Relaxed surfaces of La3Ir2Cu (Pnma)

Miller indices refer to the conventional cell with roughly a = 12.0 Å, b = 4.2 Å, c = 11.8 Å. A slab's termination, or an adsorbate's site, needn't be the most stable one. Unless it was free, the lattice is the bulk crystal's, which may come from another functional.

A (001) slab with N added as an adsorbate (Cu8Ir16La24N), relaxed in r2SCAN with the first 32 atoms held:
49
Lattice="8.3622 0 0 0 12.0195 0 0 0 25.795" pbc="T T F"
La 1.045 9.563 6.509
La 5.226 9.563 6.509
Ir 1.045 6.362 7.023
Ir 5.226 6.362 7.023
Cu 3.136 7.681 7.269
Cu 7.317 7.681 7.269
La 3.136 0.842 7.408
La 7.317 0.842 7.408
La 3.136 4.592 7.82
La 7.317 4.592 7.82
Ir 3.136 10.06 8.343
Ir 7.317 10.06 8.343
Ir 1.045 2.076 8.887
Ir 5.226 2.076 8.887
La 1.045 7.324 9.525
La 5.226 7.324 9.525
Cu 1.045 4.374 10.145
Cu 5.226 4.374 10.145
La 1.045 11.246 10.124
La 5.226 11.246 10.124
La 3.136 2.348 10.899
La 7.317 2.348 10.899
Ir 3.136 5.647 10.923
Ir 7.317 5.647 10.923
La 3.136 8.358 12.396
La 7.317 8.358 12.396
Ir 3.136 11.656 12.372
Ir 7.317 11.656 12.372
Cu 1.045 10.383 13.15
Cu 5.226 10.383 13.15
La 1.045 5.236 13.171
La 5.226 5.236 13.171
La 1.045 1.309 13.804
La 5.226 1.286 13.761
Ir 1.045 8.119 14.318
Ir 5.226 8.115 14.337
Ir 3.179 3.899 14.821
Ir 7.274 3.899 14.821
La 3.141 10.552 15.486
La 7.312 10.552 15.486
Cu 3.12 1.609 16.037
Cu 7.333 1.609 16.037
La 2.872 6.708 16.052
La 7.581 6.708 16.052
Ir 1.045 0.264 16.274
Ir 5.226 0.305 16.264
La 5.226 3.541 16.665
La 1.045 3.642 16.893
N 1.045 5.854 17.094
